Relaxed point defects in Hf5SiGe3 (Pnma)

Each is one defect in a periodic cell, named by the atoms that it adds and removes. Nearby atoms may have rearranged, and its site needn't be the most stable one. Unless it was free, the lattice is the bulk crystal's, which may come from another functional.

One interstitial O atom (Ge12Hf20OSi4), relaxed in r2SCAN with the lattice free:
37
Lattice="-7.0123 0.0815 -0.0379 -0.0384 -0.0055 -7.0906 0.157 -13.4716 -0.0099" pbc="T T T"
Hf -4.679 -10.105 -7.075
Ge -2.431 -6.146 -6.843
Ge -2.151 -0.53 -6.848
Ge -6.724 -3.106 -6.376
O -6.749 -5.997 -6.274
Si -2.122 -10.108 -6.107
Hf -4.82 -5.083 -5.987
Hf 0.018 -8.132 -5.899
Hf -4.528 -1.633 -5.936
Hf -0.033 -12.167 -5.802
Hf -3.53 -12.102 -4.851
Hf -3.543 -8.064 -4.867
Hf -0.96 -5.084 -4.828
Hf -1.096 -1.641 -4.692
Si -5.646 -10.061 -4.575
Ge -3.171 -3.407 -4.375
Ge -5.632 -0.501 -3.824
Hf -1.172 -10.117 -3.589
Ge -5.531 -6.083 -3.627
Hf -5.802 -3.309 -3.562
Ge -1.338 -7.266 -3.36
Ge -1.333 -12.917 -3.307
Ge -3.798 -10.062 -2.772
Si -1.301 -3.377 -2.554
Hf -5.896 -11.771 -2.427
Hf -5.951 -8.356 -2.39
Hf -3.429 -1.363 -2.278
Hf -3.387 -5.335 -2.235
Hf -6.942 -1.222 -1.355
Hf -2.412 -11.803 -1.184
Hf -2.252 -8.413 -1.184
Hf 0.003 -5.485 -1.19
Si -4.87 -3.348 -1.015
Ge -0.252 -10.189 -0.786
Ge -4.814 -12.902 -0.287
Ge -4.595 -7.355 -0.338
Hf -2.29 -3.372 -0.056
